Relaxed structures: R-3c AlF3(10-14) on P21/c La2SiO5(100)

3 cells of AlF3(10-14) on 2 of La2SiO5(100), with [20-2-1] along [001]; the film is strained by +4.3% and +1.2% in the plane and −1.5% along its normal. The learned potential PET-MAD placed the film on the substrate, for up to three pairs of terminations. DFT then relaxed up to 6 Å on each side of the interface, with the rest of the substrate held and the rest of the film rigid, and the same atoms of each slab alone.

The interface (48 Al, 144 F, 48 La, 120 O and 24 Si atoms), relaxed in r2SCAN+rVV10:
384
Lattice="7.0117 0 0 0 15.003 0 0 0 60.48" pbc="T T F"
O 3.188 2.057 7.343
O 5.381 4.184 7.302
La 3.077 4.416 7.321
La 6.583 6.833 7.32
O 1.875 7.061 7.3
O 3.188 9.559 7.343
O 5.381 11.686 7.302
La 3.077 11.918 7.321
La 6.583 14.335 7.32
O 1.875 14.562 7.3
O 6.694 1.685 7.353
O 6.694 9.187 7.353
Si 2.995 0.573 7.932
Si 6.502 3.172 7.937
Si 2.995 8.075 7.932
Si 6.502 10.673 7.937
O 0.812 4.177 7.969
O 4.316 7.069 7.969
O 0.812 11.678 7.969
O 4.316 14.571 7.969
O 2.751 0.82 9.575
O 6.256 2.931 9.58
O 3.131 4.634 9.572
O 6.638 6.611 9.572
O 2.751 8.322 9.575
O 6.256 10.433 9.58
O 3.131 12.136 9.572
O 6.638 14.112 9.572
La 0.793 4.695 10.456
La 4.298 6.557 10.454
La 0.793 12.196 10.456
La 4.298 14.059 10.454
La 0.518 1.007 10.698
La 4.025 2.742 10.702
La 0.518 8.509 10.698
La 4.025 10.243 10.702
O 5.261 0.927 11.583
O 1.755 2.817 11.585
O 5.261 8.428 11.583
O 1.755 10.319 11.585
O 5.526 4.762 11.653
O 2.02 6.491 11.653
O 5.526 12.263 11.653
O 2.02 13.992 11.653
O 0.614 0.531 13.165
O 4.12 3.22 13.165
Si 5.333 4.335 13.216
Si 1.827 6.917 13.216
O 0.614 8.032 13.165
O 4.12 10.722 13.165
Si 5.333 11.837 13.216
Si 1.827 14.418 13.216
O 3.093 0.281 13.794
O 6.598 3.47 13.794
O 3.093 7.782 13.794
O 6.598 10.972 13.794
La 5.428 1.155 14.012
La 1.922 2.596 14.012
La 5.428 8.656 14.012
La 1.922 10.098 14.012
O 1.589 5.646 14.171
O 5.095 5.607 14.171
O 1.589 13.147 14.171
O 5.095 13.108 14.171
O 0.286 1.856 15.802
O 3.792 1.895 15.802
O 0.286 9.357 15.802
O 3.792 9.396 15.802
La 6.964 4.905 15.961
La 3.458 6.347 15.961
La 6.964 12.407 15.961
La 3.458 13.848 15.961
O 2.288 4.032 16.179
O 5.793 7.221 16.179
O 2.288 11.533 16.179
O 5.793 14.722 16.179
Si 0.047 0.585 16.757
Si 3.553 3.166 16.757
O 4.766 4.281 16.808
O 1.26 6.971 16.808
Si 0.047 8.086 16.757
Si 3.553 10.668 16.757
O 4.766 11.783 16.808
O 1.26 14.472 16.808
O 6.862 0.994 18.334
O 3.356 2.757 18.334
O 6.862 8.495 18.334
O 3.356 10.259 18.334
O 0.116 4.699 18.389
O 3.622 6.553 18.389
O 0.116 12.201 18.389
O 3.622 14.055 18.389
La 4.862 4.686 19.282
La 1.357 6.566 19.282
La 4.862 12.187 19.282
La 1.357 14.068 19.282
La 4.567 0.935 19.485
La 1.062 2.816 19.485
La 4.567 8.437 19.485
La 1.062 10.317 19.485
O 2.303 0.948 20.378
O 5.808 2.802 20.378
O 2.568 4.744 20.433
O 6.074 6.508 20.433
O 2.303 8.45 20.378
O 5.808 10.304 20.378
O 2.568 12.246 20.433
O 6.074 14.009 20.433
O 4.664 0.531 21.959
O 1.158 3.22 21.959
Si 2.371 4.335 22.01
Si 5.877 6.917 22.01
O 4.664 8.032 21.959
O 1.158 10.722 21.959
Si 2.371 11.837 22.01
Si 5.877 14.418 22.01
O 0.131 0.281 22.588
O 3.637 3.47 22.588
O 0.131 7.782 22.588
O 3.637 10.972 22.588
La 2.466 1.155 22.805
La 5.972 2.596 22.805
La 2.466 8.656 22.805
La 5.972 10.098 22.805
O 2.132 5.607 22.965
O 5.638 5.646 22.965
O 2.132 13.108 22.965
O 5.638 13.147 22.965
O 0.83 1.895 24.596
O 4.335 1.856 24.596
O 0.83 9.396 24.596
O 4.335 9.357 24.596
La 4.002 4.905 24.755
La 0.496 6.347 24.755
La 4.002 12.407 24.755
La 0.496 13.848 24.755
O 6.337 4.032 24.973
O 2.831 7.221 24.973
O 6.337 11.533 24.973
O 2.831 14.722 24.973
Si 4.097 0.585 25.551
Si 0.591 3.166 25.551
O 1.804 4.281 25.602
O 5.31 6.971 25.602
Si 4.097 8.086 25.551
Si 0.591 10.668 25.551
O 1.804 11.783 25.602
O 5.31 14.472 25.602
O 3.918 1.037 27.108
O 0.368 2.817 27.144
O 3.874 8.435 27.144
O 0.412 10.216 27.108
O 4.199 12.178 27.106
O 0.694 14.076 27.105
O 4.092 4.749 27.273
O 0.586 6.503 27.273
La 1.936 12.247 28.016
La 5.442 14.008 28.014
La 1.646 0.934 28.172
La 1.831 4.716 28.189
La 5.337 6.535 28.189
La 5.152 10.318 28.174
La 5.096 2.831 28.333
La 1.59 8.421 28.332
O 6.335 0.912 29.02
O 2.829 10.338 29.021
O 6.762 12.197 29.115
O 3.257 14.061 29.111
O 2.807 2.809 29.167
O 6.313 8.442 29.166
O 6.425 4.851 29.669
O 2.919 6.399 29.669
O 1.663 0.375 30.535
O 5.17 10.875 30.536
Si 6.451 11.923 30.722
Si 2.944 14.33 30.718
O 5.123 2.919 30.785
O 1.618 8.329 30.784
Si 6.281 4.058 31.132
Si 2.775 7.19 31.132
La 6.427 0.686 31.3
La 2.921 10.561 31.301
O 4.021 0.326 31.428
O 0.593 3.143 31.381
O 4.099 8.105 31.379
O 0.516 10.922 31.431
O 2.67 12.912 31.404
O 6.177 13.338 31.412
La 2.869 2.533 31.491
La 6.376 8.716 31.491
O 5.753 4.927 32.39
O 2.246 6.322 32.39
F 1.584 0.921 33.057
F 5.089 10.326 33.057
F 5.538 1.675 33.415
F 2.034 9.573 33.418
F 2.63 3.917 33.518
F 6.137 7.331 33.518
Al 2.259 5.583 34.012
Al 5.764 5.666 34.012
F 0.495 5.308 34.293
F 4 5.946 34.289
F 3.523 0.948 34.641
F 0.018 10.306 34.645
F 0.014 0.1 34.681
Al 1.724 0.725 34.709
Al 5.293 0.691 34.748
Al 5.229 10.524 34.708
F 3.521 11.145 34.678
Al 1.788 10.555 34.753
F 5.385 4.104 35.306
F 1.87 7.141 35.307
F 1.437 12.142 35.435
F 4.946 14.105 35.43
F 1.436 2.21 35.491
F 4.936 9.039 35.49
F 2.24 4.673 35.906
F 5.746 6.58 35.902
F 5.584 11.757 35.883
F 2.078 14.495 35.886
F 5.698 1.683 36.07
F 2.195 9.566 36.077
F 3.607 2.777 36.833
F 0.1 8.47 36.825
Al 1.868 3.289 36.911
Al 5.362 3.276 36.884
Al 1.852 7.971 36.885
Al 5.372 7.962 36.91
F 3.489 12.707 36.959
Al 1.727 13.104 36.973
Al 5.234 13.149 36.971
F 6.995 13.55 36.953
F 0.104 3.609 37.062
F 3.607 7.648 37.068
F 1.548 1.667 37.911
F 4.959 4.67 37.903
F 1.445 6.575 37.902
F 5.049 9.582 37.91
F 1.42 11.639 37.926
F 4.927 14.612 37.925
F 5.502 2.144 38.423
F 2.11 4.163 38.438
F 5.62 7.091 38.438
F 1.991 9.113 38.415
F 5.512 12.102 38.38
F 2.002 14.152 38.383
F 6.954 0.197 39.412
Al 1.698 0.623 39.402
Al 5.205 0.628 39.399
F 3.451 1.052 39.401
F 6.954 5.198 39.412
Al 1.698 5.623 39.402
Al 5.205 5.629 39.399
F 3.451 6.053 39.401
F 6.954 10.199 39.412
Al 1.698 10.625 39.402
Al 5.205 10.63 39.399
F 3.451 11.054 39.401
F 1.337 2.091 40.398
F 4.841 4.155 40.397
F 1.337 7.091 40.398
F 4.841 9.156 40.397
F 1.337 12.092 40.398
F 4.841 14.157 40.397
F 5.421 1.651 40.866
F 1.935 4.605 40.866
F 5.421 6.652 40.866
F 1.935 9.606 40.866
F 5.421 11.653 40.866
F 1.935 14.607 40.866
F 3.304 2.697 41.87
Al 1.555 3.128 41.857
Al 5.059 3.123 41.86
F 6.812 3.552 41.859
F 3.304 7.698 41.87
Al 1.555 8.129 41.857
Al 5.059 8.124 41.86
F 6.812 8.553 41.859
F 3.304 12.699 41.87
Al 1.555 13.13 41.857
Al 5.059 13.125 41.86
F 6.812 13.554 41.859
F 1.191 1.654 42.855
F 4.699 4.591 42.856
F 1.191 6.655 42.855
F 4.699 9.592 42.856
F 1.191 11.656 42.855
F 4.699 14.593 42.856
F 5.296 2.105 43.324
F 1.771 4.151 43.324
F 5.296 7.106 43.324
F 1.771 9.152 43.324
F 5.296 12.107 43.324
F 1.771 14.153 43.324
F 6.665 0.197 44.328
Al 1.409 0.623 44.318
Al 4.916 0.628 44.315
F 3.162 1.052 44.317
F 6.665 5.198 44.328
Al 1.409 5.623 44.318
Al 4.916 5.629 44.315
F 3.162 6.053 44.317
F 6.665 10.199 44.328
Al 1.409 10.625 44.318
Al 4.916 10.63 44.315
F 3.162 11.054 44.317
F 1.048 2.091 45.314
F 4.553 4.155 45.313
F 1.048 7.091 45.314
F 4.553 9.156 45.313
F 1.048 12.092 45.314
F 4.553 14.157 45.313
F 5.132 1.651 45.782
F 1.646 4.605 45.782
F 5.132 6.652 45.782
F 1.646 9.606 45.782
F 5.132 11.653 45.782
F 1.646 14.607 45.782
F 3.015 2.697 46.786
Al 1.266 3.128 46.773
Al 4.771 3.123 46.776
F 6.523 3.552 46.775
F 3.015 7.698 46.786
Al 1.266 8.129 46.773
Al 4.771 8.124 46.776
F 6.523 8.553 46.775
F 3.015 12.699 46.786
Al 1.266 13.13 46.773
Al 4.771 13.125 46.776
F 6.523 13.554 46.775
F 0.918 1.657 47.785
F 4.426 4.595 47.787
F 0.918 6.659 47.785
F 4.426 9.596 47.787
F 0.918 11.659 47.785
F 4.426 14.597 47.787
F 5.006 2.117 48.263
F 1.498 4.135 48.261
F 5.006 7.118 48.263
F 1.498 9.136 48.261
F 5.006 12.119 48.263
F 1.498 14.136 48.261
F 6.409 0.197 49.216
Al 1.157 0.607 49.242
Al 4.663 0.645 49.244
F 2.904 1.052 49.216
F 6.409 5.198 49.216
Al 1.157 5.608 49.242
Al 4.663 5.646 49.244
F 2.904 6.053 49.216
F 6.409 10.199 49.216
Al 1.157 10.609 49.242
Al 4.663 10.647 49.244
F 2.904 11.053 49.216
F 0.766 2.013 50.268
F 4.272 4.243 50.274
F 0.766 7.014 50.268
F 4.272 9.244 50.274
F 0.766 12.015 50.268
F 4.272 14.245 50.274
F 4.904 1.615 50.764
F 1.397 4.642 50.765
F 4.904 6.616 50.764
F 1.397 9.643 50.765
F 4.904 11.617 50.764
F 1.397 14.644 50.765
F 2.803 2.714 51.483
F 6.31 3.551 51.481
F 2.803 7.715 51.483
F 6.31 8.552 51.481
F 2.803 12.716 51.483
F 6.31 13.553 51.481
Al 1.05 3.112 51.627
Al 4.559 3.139 51.629
Al 1.05 8.113 51.627
Al 4.559 8.14 51.629
Al 1.05 13.114 51.627
Al 4.559 13.141 51.629
F 0.921 2.617 53.189
F 4.439 3.591 53.205
F 0.921 7.618 53.189
F 4.439 8.592 53.205
F 0.921 12.619 53.189
F 4.439 13.593 53.205

The strained slab of R-3c AlF3(10-14) alone (48 Al and 144 F atoms), relaxed in r2SCAN+rVV10:
192
Lattice="7.0117 0 0 0 15.003 0 0 0 33.6" pbc="T T F"
F 5.532 1.107 6.737
F 2.017 10.156 6.734
F 2.036 0.109 6.759
F 2.062 4.967 6.801
F 5.559 6.16 6.759
F 5.551 11.219 6.783
Al 1.905 0.617 8.307
Al 5.408 0.633 8.299
Al 1.905 5.585 8.311
Al 5.406 5.639 8.302
Al 1.896 10.62 8.299
Al 5.409 10.648 8.307
F 3.652 6.05 8.443
F 0.152 0.216 8.453
F 3.656 1.046 8.466
F 0.147 5.201 8.454
F 0.145 10.204 8.456
F 3.653 11.03 8.457
F 5.062 9.104 9.146
F 1.557 2.152 9.154
F 5.052 4.11 9.154
F 1.549 7.127 9.15
F 1.543 12.145 9.156
F 5.064 14.103 9.151
F 5.678 1.739 9.658
F 2.186 4.53 9.697
F 5.684 6.726 9.669
F 2.171 9.506 9.65
F 5.688 11.73 9.676
F 2.18 14.521 9.669
F 3.55 2.701 10.721
Al 1.79 3.103 10.686
Al 5.296 3.146 10.678
F 0.044 3.552 10.712
F 3.548 7.704 10.713
Al 1.788 8.1 10.674
Al 5.295 8.145 10.675
F 0.043 8.542 10.702
F 3.549 12.705 10.716
Al 1.79 13.108 10.68
Al 5.296 13.147 10.68
F 0.043 13.546 10.706
F 1.451 6.623 11.649
F 1.449 1.623 11.653
F 4.961 4.625 11.651
F 4.962 9.621 11.652
F 1.451 11.631 11.656
F 4.957 14.623 11.655
F 5.533 2.1 12.14
F 5.528 7.104 12.141
F 2.019 9.15 12.136
F 5.53 12.105 12.144
F 2.024 14.151 12.143
F 2.019 4.143 12.15
F 6.938 0.196 13.148
Al 1.682 0.622 13.138
Al 5.189 0.627 13.135
F 3.435 1.051 13.137
F 6.938 5.197 13.148
Al 1.682 5.623 13.138
Al 5.189 5.628 13.135
F 3.435 6.052 13.137
F 6.938 10.198 13.148
Al 1.682 10.624 13.138
Al 5.189 10.629 13.135
F 3.435 11.053 13.137
F 1.321 2.09 14.134
F 4.825 4.154 14.133
F 1.321 7.091 14.134
F 4.825 9.155 14.133
F 1.321 12.092 14.134
F 4.825 14.156 14.133
F 5.405 1.65 14.602
F 1.919 4.605 14.602
F 5.405 6.651 14.602
F 1.919 9.606 14.602
F 5.405 11.652 14.602
F 1.919 14.607 14.602
F 3.287 2.697 15.606
Al 1.538 3.128 15.593
Al 5.043 3.123 15.596
F 6.796 3.552 15.595
F 3.287 7.698 15.606
Al 1.538 8.129 15.593
Al 5.043 8.123 15.596
F 6.796 8.553 15.595
F 3.287 12.699 15.606
Al 1.538 13.13 15.593
Al 5.043 13.125 15.596
F 6.796 13.554 15.595
F 1.175 1.654 16.591
F 4.683 4.59 16.593
F 1.175 6.655 16.591
F 4.683 9.591 16.593
F 1.175 11.656 16.591
F 4.683 14.592 16.593
F 5.28 2.104 17.06
F 1.754 4.151 17.06
F 5.28 7.105 17.06
F 1.754 9.152 17.06
F 5.28 12.106 17.06
F 1.754 14.153 17.06
F 6.649 0.196 18.064
Al 1.393 0.622 18.054
Al 4.9 0.627 18.051
F 3.146 1.051 18.053
F 6.649 5.197 18.064
Al 1.393 5.623 18.054
Al 4.9 5.628 18.051
F 3.146 6.052 18.053
F 6.649 10.198 18.064
Al 1.393 10.624 18.054
Al 4.9 10.629 18.051
F 3.146 11.053 18.053
F 4.536 4.154 19.049
F 4.536 9.155 19.049
F 4.536 14.156 19.049
F 1.032 2.09 19.05
F 1.032 7.091 19.05
F 1.032 12.092 19.05
F 5.116 1.65 19.518
F 1.63 4.605 19.518
F 5.116 6.651 19.518
F 1.63 9.606 19.518
F 5.116 11.652 19.518
F 1.63 14.607 19.518
F 2.998 2.697 20.522
Al 1.25 3.128 20.509
Al 4.754 3.123 20.512
F 6.507 3.552 20.512
F 2.998 7.698 20.522
Al 1.25 8.129 20.509
Al 4.754 8.123 20.512
F 6.507 8.553 20.512
F 2.998 12.699 20.522
Al 1.25 13.13 20.509
Al 4.754 13.125 20.512
F 6.507 13.554 20.512
F 0.902 1.657 21.522
F 4.41 4.594 21.523
F 0.902 6.658 21.522
F 4.41 9.595 21.523
F 0.902 11.659 21.522
F 4.41 14.596 21.523
F 4.99 2.117 21.999
F 1.481 4.134 21.997
F 4.99 7.118 21.999
F 1.481 9.135 21.997
F 4.99 12.119 21.999
F 1.481 14.136 21.997
F 6.392 0.196 22.953
Al 1.141 0.606 22.978
Al 4.647 0.644 22.98
F 2.888 1.051 22.952
F 6.392 5.197 22.953
Al 1.141 5.607 22.978
Al 4.647 5.645 22.98
F 2.888 6.052 22.952
F 6.392 10.198 22.953
Al 1.141 10.608 22.978
Al 4.647 10.646 22.98
F 2.888 11.053 22.952
F 0.75 2.013 24.004
F 4.255 4.243 24.011
F 0.75 7.014 24.004
F 4.255 9.244 24.011
F 0.75 12.015 24.004
F 4.255 14.245 24.011
F 4.888 1.615 24.5
F 1.381 4.641 24.502
F 4.888 6.616 24.5
F 1.381 9.642 24.502
F 4.888 11.617 24.5
F 1.381 14.643 24.502
F 2.787 2.714 25.219
F 6.294 3.55 25.217
F 2.787 7.715 25.219
F 6.294 8.551 25.217
F 2.787 12.716 25.219
F 6.294 13.552 25.217
Al 1.034 3.112 25.363
Al 4.543 3.139 25.366
Al 1.034 8.113 25.363
Al 4.543 8.139 25.366
Al 1.034 13.114 25.363
Al 4.543 13.14 25.366
F 0.905 2.616 26.925
F 4.423 3.591 26.941
F 0.905 7.618 26.925
F 4.423 8.592 26.941
F 0.905 12.618 26.925
F 4.423 13.593 26.941

The interface (48 Al, 144 F, 48 La, 120 O and 24 Si atoms), relaxed in r2SCAN+rVV10:
384
Lattice="7.0117 0 0 0 15.003 0 0 0 60.48" pbc="T T F"
O 5.381 4.184 7.042
O 1.875 7.061 7.04
O 5.381 11.686 7.042
O 1.875 14.562 7.04
O 6.694 1.685 7.093
O 3.188 2.057 7.083
La 3.077 4.416 7.061
La 6.583 6.833 7.06
O 6.694 9.187 7.093
O 3.188 9.559 7.083
La 3.077 11.918 7.061
La 6.583 14.335 7.06
Si 2.995 0.573 7.672
Si 6.502 3.172 7.677
O 0.812 4.177 7.709
O 4.316 7.069 7.709
Si 2.995 8.075 7.672
Si 6.502 10.673 7.677
O 0.812 11.678 7.709
O 4.316 14.571 7.709
O 2.751 0.82 9.315
O 6.256 2.931 9.32
O 3.131 4.634 9.312
O 6.638 6.611 9.312
O 2.751 8.322 9.315
O 6.256 10.433 9.32
O 3.131 12.136 9.312
O 6.638 14.112 9.312
La 0.793 4.695 10.196
La 4.298 6.557 10.194
La 0.793 12.196 10.196
La 4.298 14.059 10.194
La 0.518 1.007 10.438
La 4.025 2.742 10.442
La 0.518 8.509 10.438
La 4.025 10.243 10.442
O 5.261 0.927 11.323
O 1.755 2.817 11.325
O 5.261 8.428 11.323
O 1.755 10.319 11.325
O 5.526 4.762 11.393
O 2.02 6.491 11.393
O 5.526 12.263 11.393
O 2.02 13.992 11.393
O 0.614 0.531 12.905
O 4.12 3.22 12.905
O 0.614 8.032 12.905
O 4.12 10.722 12.905
Si 5.333 4.335 12.956
Si 1.827 6.917 12.956
Si 5.333 11.837 12.956
Si 1.827 14.418 12.956
O 3.093 0.281 13.534
O 6.598 3.47 13.534
O 3.093 7.782 13.534
O 6.598 10.972 13.534
La 5.428 1.155 13.752
La 1.922 2.596 13.752
La 5.428 8.656 13.752
La 1.922 10.098 13.752
O 1.589 5.646 13.911
O 5.095 5.607 13.911
O 1.589 13.147 13.911
O 5.095 13.108 13.911
O 0.286 1.856 15.542
O 3.792 1.895 15.542
O 0.286 9.357 15.542
O 3.792 9.396 15.542
La 6.964 4.905 15.701
La 3.458 6.347 15.701
La 6.964 12.407 15.701
La 3.458 13.848 15.701
O 2.288 4.032 15.919
O 5.793 7.221 15.919
O 2.288 11.533 15.919
O 5.793 14.722 15.919
Si 0.047 0.585 16.497
Si 3.553 3.166 16.497
O 4.766 4.281 16.548
O 1.26 6.971 16.548
Si 0.047 8.086 16.497
Si 3.553 10.668 16.497
O 4.766 11.783 16.548
O 1.26 14.472 16.548
O 6.862 0.994 18.073
O 3.356 2.757 18.073
O 0.116 4.699 18.129
O 3.622 6.553 18.129
O 6.862 8.495 18.073
O 3.356 10.259 18.073
O 0.116 12.201 18.129
O 3.622 14.055 18.129
La 4.862 4.686 19.022
La 1.357 6.566 19.022
La 4.862 12.187 19.022
La 1.357 14.068 19.022
La 4.567 0.935 19.225
La 1.062 2.816 19.225
La 4.567 8.437 19.225
La 1.062 10.317 19.225
O 2.303 0.948 20.117
O 5.808 2.802 20.117
O 2.303 8.45 20.117
O 5.808 10.304 20.117
O 2.568 4.744 20.173
O 6.074 6.508 20.173
O 2.568 12.246 20.173
O 6.074 14.009 20.173
O 4.664 0.531 21.699
O 1.158 3.22 21.699
Si 2.371 4.335 21.75
Si 5.877 6.917 21.75
O 4.664 8.032 21.699
O 1.158 10.722 21.699
Si 2.371 11.837 21.75
Si 5.877 14.418 21.75
O 0.131 0.281 22.328
O 3.637 3.47 22.328
O 0.131 7.782 22.328
O 3.637 10.972 22.328
La 2.466 1.155 22.545
La 5.972 2.596 22.545
La 2.466 8.656 22.545
La 5.972 10.098 22.545
O 2.132 5.607 22.705
O 5.638 5.646 22.705
O 2.132 13.108 22.705
O 5.638 13.147 22.705
O 0.83 1.895 24.336
O 4.335 1.856 24.336
O 0.83 9.396 24.336
O 4.335 9.357 24.336
La 4.002 4.905 24.495
La 0.496 6.347 24.495
La 4.002 12.407 24.495
La 0.496 13.848 24.495
O 6.337 4.032 24.713
O 2.831 7.221 24.713
O 6.337 11.533 24.713
O 2.831 14.722 24.713
Si 4.097 0.585 25.291
Si 0.591 3.166 25.291
O 1.804 4.281 25.342
O 5.31 6.971 25.342
Si 4.097 8.086 25.291
Si 0.591 10.668 25.291
O 1.804 11.783 25.342
O 5.31 14.472 25.342
O 3.904 1.002 26.873
O 0.399 2.747 26.873
O 4.179 4.656 26.929
O 0.657 6.547 26.914
O 3.899 8.484 26.868
O 0.393 10.271 26.869
O 4.161 12.208 26.915
O 0.671 14.097 26.93
La 1.883 4.726 27.786
La 5.391 6.517 27.81
La 1.883 12.236 27.812
La 5.386 14.028 27.787
La 1.623 8.416 28.028
La 5.127 10.339 28.028
La 1.645 0.902 28.1
La 5.152 2.849 28.099
O 6.295 8.417 28.845
O 2.79 10.338 28.85
O 6.294 0.904 28.966
O 2.788 2.846 28.965
O 3.183 6.483 29.031
O 6.683 12.272 29.032
O 6.72 4.703 29.059
O 3.209 14.048 29.062
O 1.586 7.913 30.408
O 5.092 10.836 30.412
O 1.582 0.354 30.515
O 5.088 3.402 30.511
Si 2.901 6.912 30.627
Si 6.406 11.839 30.627
Si 6.409 4.409 30.687
Si 2.901 14.347 30.69
La 6.358 8.32 31.15
O 0.497 10.741 31.147
La 6.356 0.65 31.198
La 2.85 3.1 31.196
O 4 8.011 31.153
La 2.852 10.434 31.157
O 4.021 0.374 31.325
O 0.513 3.377 31.329
O 6.171 5.823 31.435
O 2.658 12.937 31.444
O 2.726 5.558 31.507
O 6.232 13.192 31.511
F 1.129 7.875 33.023
F 4.636 10.918 33.023
F 1.485 1.342 33.08
F 4.997 2.417 33.062
F 5.392 8.298 33.576
F 1.881 10.502 33.582
F 3.206 7.075 34.316
F 6.715 11.737 34.301
Al 1.403 7.025 34.411
Al 4.911 11.789 34.398
F 6.712 6.379 34.505
Al 4.995 6.962 34.49
Al 1.494 11.853 34.483
F 3.21 12.439 34.502
Al 1.336 1.895 34.629
Al 4.84 1.917 34.628
F 6.6 1.451 34.7
F 3.094 2.377 34.69
F 4.492 0.389 35.411
F 0.983 3.426 35.407
F 4.626 5.412 35.388
F 1.13 13.407 35.381
F 1.147 8.379 35.528
F 4.653 10.442 35.528
F 5.181 13.01 35.748
F 1.686 5.804 35.753
F 1.678 0.799 35.939
F 5.173 3.025 35.928
F 5.095 7.872 36.037
F 1.599 10.94 36.031
F 3.056 4.036 36.895
Al 1.303 4.449 36.888
Al 4.808 4.474 36.921
Al 1.307 14.344 36.917
Al 4.813 14.364 36.889
F 6.566 14.781 36.889
F 6.569 4.858 36.96
F 3.073 9.033 36.976
Al 1.323 9.422 36.961
Al 4.829 9.396 36.959
F 6.579 9.781 36.975
F 3.067 13.954 36.965
F 4.507 0.862 37.905
F 0.991 2.957 37.913
F 4.46 5.911 37.915
F 0.98 7.937 37.948
F 4.491 10.879 37.949
F 0.956 12.91 37.918
F 1.551 5.469 38.344
F 5.08 13.343 38.341
F 1.518 0.434 38.367
F 5.028 3.384 38.371
F 5.052 8.394 38.438
F 1.546 10.426 38.439
F 6.464 1.48 39.404
Al 1.208 1.906 39.395
Al 4.715 1.911 39.391
F 2.961 2.335 39.394
F 6.464 6.481 39.404
Al 1.208 6.907 39.395
Al 4.715 6.912 39.391
F 2.961 7.336 39.394
F 6.464 11.482 39.404
Al 1.208 11.908 39.395
Al 4.715 11.913 39.391
F 2.961 12.337 39.394
F 4.352 0.437 40.389
F 0.848 3.374 40.391
F 4.352 5.438 40.389
F 0.848 8.375 40.391
F 4.352 10.439 40.389
F 0.848 13.376 40.391
F 1.445 0.887 40.859
F 4.931 2.934 40.858
F 1.445 5.888 40.859
F 4.931 7.935 40.858
F 1.445 10.889 40.859
F 4.931 12.936 40.858
Al 1.065 4.411 41.849
Al 1.065 9.412 41.849
Al 1.065 14.413 41.849
F 2.814 3.981 41.862
Al 4.57 4.406 41.853
F 6.322 4.835 41.852
F 2.814 8.982 41.862
Al 4.57 9.407 41.853
F 6.322 9.836 41.852
F 2.814 13.983 41.862
Al 4.57 14.408 41.853
F 6.322 14.838 41.852
F 4.209 0.873 42.849
F 0.701 2.937 42.847
F 4.209 5.874 42.849
F 0.701 7.938 42.847
F 4.209 10.875 42.849
F 0.701 12.939 42.847
F 1.281 0.434 43.316
F 4.806 3.388 43.317
F 1.281 5.435 43.316
F 4.806 8.389 43.317
F 1.281 10.436 43.316
F 4.806 13.39 43.317
F 6.175 1.48 44.32
Al 0.919 1.906 44.311
Al 4.426 1.911 44.307
F 2.672 2.335 44.31
F 6.175 6.481 44.32
Al 0.919 6.907 44.311
Al 4.426 6.912 44.307
F 2.672 7.336 44.31
F 6.175 11.482 44.32
Al 0.919 11.908 44.311
Al 4.426 11.913 44.307
F 2.672 12.337 44.31
F 4.063 0.437 45.305
F 0.559 3.374 45.307
F 4.063 5.438 45.305
F 0.559 8.375 45.307
F 4.063 10.439 45.305
F 0.559 13.376 45.307
F 1.156 0.887 45.775
F 4.642 2.934 45.774
F 1.156 5.888 45.775
F 4.642 7.935 45.774
F 1.156 10.889 45.775
F 4.642 12.936 45.774
F 2.525 3.981 46.778
Al 0.776 4.411 46.765
Al 4.281 4.406 46.769
F 6.034 4.835 46.768
F 2.525 8.982 46.778
Al 0.776 9.412 46.765
Al 4.281 9.407 46.769
F 6.034 9.836 46.768
F 2.525 13.983 46.778
Al 0.776 14.413 46.765
Al 4.281 14.408 46.769
F 6.034 14.838 46.768
F 3.939 0.879 47.776
F 0.431 2.941 47.779
F 3.939 5.88 47.776
F 0.431 7.942 47.779
F 3.939 10.881 47.776
F 0.431 12.943 47.779
F 1.004 0.42 48.25
F 1.004 5.421 48.25
F 1.004 10.422 48.25
F 4.517 3.403 48.254
F 4.517 8.404 48.254
F 4.517 13.405 48.254
F 5.923 1.483 49.214
Al 0.67 1.89 49.236
Al 4.177 1.93 49.233
F 2.418 2.336 49.21
F 5.923 6.484 49.214
Al 0.67 6.891 49.236
Al 4.177 6.931 49.233
F 2.418 7.337 49.21
F 5.923 11.485 49.214
Al 0.67 11.892 49.236
Al 4.177 11.932 49.233
F 2.418 12.338 49.21
F 3.784 0.521 50.249
F 3.784 5.522 50.249
F 3.784 10.523 50.249
F 0.274 3.293 50.263
F 0.274 8.294 50.263
F 0.274 13.295 50.263
F 0.91 0.92 50.758
F 4.412 2.896 50.756
F 0.91 5.921 50.758
F 4.412 7.896 50.756
F 0.91 10.922 50.758
F 4.412 12.898 50.756
F 2.315 3.984 51.472
F 5.818 4.827 51.475
F 2.315 8.985 51.472
F 5.818 9.828 51.475
F 2.315 13.986 51.472
F 5.818 14.829 51.475
Al 0.56 4.393 51.621
Al 4.065 4.427 51.611
Al 0.56 9.394 51.621
Al 4.065 9.428 51.611
Al 0.56 14.395 51.621
Al 4.065 14.429 51.611
F 0.437 3.925 53.193
F 3.923 4.943 53.166
F 0.437 8.926 53.193
F 3.923 9.944 53.166
F 0.437 13.927 53.193
F 3.923 14.945 53.166
